Relaxed structures: Ag2ZnGeSe4

In Ag2ZnGeSe4, every Ge atom was replaced by Si or Pb. Each began in the structure of Ag2ZnGeSe4, and the atoms and the lattice relaxed within its symmetry.

Ag2ZnGeSe4 (I-4), relaxed in r2SCAN (our DFT code):
{"group": "I-4", "cell": {"a": 6.006, "c": 11.01}, "sites": [["Ag", "2a", 0, 0, 0], ["Ag", "2d", 0, 0.5, 0.75], ["Ge", "2c", 0, 0.5, 0.25], ["Se", "8g", 0.2172, 0.2576, 0.3739], ["Zn", "2b", 0, 0, 0.5]]}

Ag2ZnGeSe4 (I-4), relaxed in PBEsol (our DFT code):
{"group": "I-4", "cell": {"a": 5.905, "c": 11.092}, "sites": [["Ag", "2a", 0, 0, 0], ["Ag", "2d", 0, 0.5, 0.75], ["Ge", "2c", 0, 0.5, 0.25], ["Se", "8g", 0.224, 0.2554, 0.3745], ["Zn", "2b", 0, 0, 0.5]]}

Ag2ZnGeSe4 (I-4), relaxed in PBEsol+D3(BJ) (GPAW):
{"group": "I-4", "cell": {"a": 5.854, "c": 10.939}, "sites": [["Ag", "2a", 0, 0, 0], ["Ag", "2d", 0, 0.5, 0.75], ["Ge", "2c", 0, 0.5, 0.25], ["Se", "8g", 0.2247, 0.2545, 0.3748], ["Zn", "2b", 0, 0, 0.5]]}

Ag2ZnGeSe4 (I-4), relaxed in rMS-RPBEl (VASP):
{"group": "I-4", "cell": {"a": 6.021, "c": 11.213}, "sites": [["Ag", "2a", 0, 0, 0], ["Ag", "2d", 0, 0.5, 0.75], ["Ge", "2c", 0, 0.5, 0.25], ["Se", "8g", 0.22, 0.2579, 0.3737], ["Zn", "2b", 0, 0, 0.5]]}

Ag2ZnSiSe4 (I-4), relaxed in r2SCAN (our DFT code):
{"group": "I-4", "cell": {"a": 5.978, "c": 10.8}, "sites": [["Ag", "2a", 0, 0, 0], ["Ag", "2d", 0, 0.5, 0.75], ["Se", "8g", 0.2097, 0.2645, 0.3705], ["Si", "2c", 0, 0.5, 0.25], ["Zn", "2b", 0, 0, 0.5]]}

Ag2ZnSiSe4 (I-4), relaxed in PBEsol (our DFT code):
{"group": "I-4", "cell": {"a": 5.876, "c": 10.877}, "sites": [["Ag", "2a", 0, 0, 0], ["Ag", "2d", 0, 0.5, 0.75], ["Se", "8g", 0.216, 0.2626, 0.3709], ["Si", "2c", 0, 0.5, 0.25], ["Zn", "2b", 0, 0, 0.5]]}

Ag2ZnSiSe4 (I-4), relaxed in rMS-RPBEl (VASP):
{"group": "I-4", "cell": {"a": 5.996, "c": 10.986}, "sites": [["Ag", "2a", 0, 0, 0], ["Ag", "2d", 0, 0.5, 0.75], ["Se", "8g", 0.2116, 0.2654, 0.3702], ["Si", "2c", 0, 0.5, 0.25], ["Zn", "2b", 0, 0, 0.5]]}

Ag2ZnPbSe4 (I-4), relaxed in PBEsol (our DFT code):
{"group": "I-4", "cell": {"a": 5.996, "c": 11.729}, "sites": [["Ag", "2a", 0, 0, 0], ["Ag", "2d", 0, 0.5, 0.75], ["Pb", "2c", 0, 0.5, 0.25], ["Se", "8g", 0.2323, 0.7531, 0.6158], ["Zn", "2b", 0, 0, 0.5]]}

Ag2ZnPbSe4 (I-4), relaxed in PBEsol+D3(BJ) (GPAW):
{"group": "I-4", "cell": {"a": 5.938, "c": 11.552}, "sites": [["Ag", "2a", 0, 0, 0], ["Ag", "2d", 0, 0.5, 0.75], ["Pb", "2c", 0, 0.5, 0.25], ["Se", "8g", 0.2324, 0.7533, 0.6158], ["Zn", "2b", 0, 0, 0.5]]}

Ag2ZnPbSe4 (I-4), relaxed in rMS-RPBEl (VASP):
{"group": "I-4", "cell": {"a": 6.101, "c": 11.916}, "sites": [["Ag", "2a", 0, 0, 0], ["Ag", "2d", 0, 0.5, 0.75], ["Pb", "2c", 0, 0.5, 0.25], ["Se", "8g", 0.2349, 0.7571, 0.6169], ["Zn", "2b", 0, 0, 0.5]]}

Ag2ZnPbSe4 (I-4), relaxed in LDA (CP2K):
{"group": "I-4", "cell": {"a": 5.939, "c": 11.567}, "sites": [["Ag", "2a", 0, 0, 0], ["Ag", "2d", 0, 0.5, 0.75], ["Pb", "2c", 0, 0.5, 0.25], ["Se", "8g", 0.2349, 0.7556, 0.617], ["Zn", "2b", 0, 0, 0.5]]}

Ag2ZnPbSe4 (I-4), held on the lattice of Ag2ZnGeSe4, relaxed in r2SCAN (our DFT code):
{"group": "I-4", "cell": {"a": 6.006, "c": 11.009}, "sites": [["Ag", "2a", 0, 0, 0], ["Ag", "2d", 0, 0.5, 0.75], ["Pb", "2c", 0, 0.5, 0.25], ["Se", "8g", 0.2335, 0.7581, 0.6155], ["Zn", "2b", 0, 0, 0.5]]}

Ag2ZnPbSe4 (I-4), held on the lattice of Ag2ZnGeSe4, relaxed in PBEsol (our DFT code):
{"group": "I-4", "cell": {"a": 5.905, "c": 11.092}, "sites": [["Ag", "2a", 0, 0, 0], ["Ag", "2d", 0, 0.5, 0.75], ["Pb", "2c", 0, 0.5, 0.25], ["Se", "8g", 0.2316, 0.7526, 0.6149], ["Zn", "2b", 0, 0, 0.5]]}

Ag2ZnPbSe4 (I-4), held on the lattice of Ag2ZnGeSe4, relaxed in rMS-RPBEl (VASP):
{"group": "I-4", "cell": {"a": 6.02, "c": 11.214}, "sites": [["Ag", "2a", 0, 0, 0], ["Ag", "2d", 0, 0.5, 0.75], ["Pb", "2c", 0, 0.5, 0.25], ["Se", "8g", 0.2336, 0.7551, 0.6158], ["Zn", "2b", 0, 0, 0.5]]}

Ag2ZnPbSe4 (I-4), held on the lattice of Ag2ZnGeSe4, relaxed in LDA (CP2K):
{"group": "I-4", "cell": {"a": 5.848, "c": 11.021}, "sites": [["Ag", "2a", 0, 0, 0], ["Ag", "2d", 0, 0.5, 0.75], ["Pb", "2c", 0, 0.5, 0.25], ["Se", "8g", 0.2344, 0.7556, 0.6164], ["Zn", "2b", 0, 0, 0.5]]}
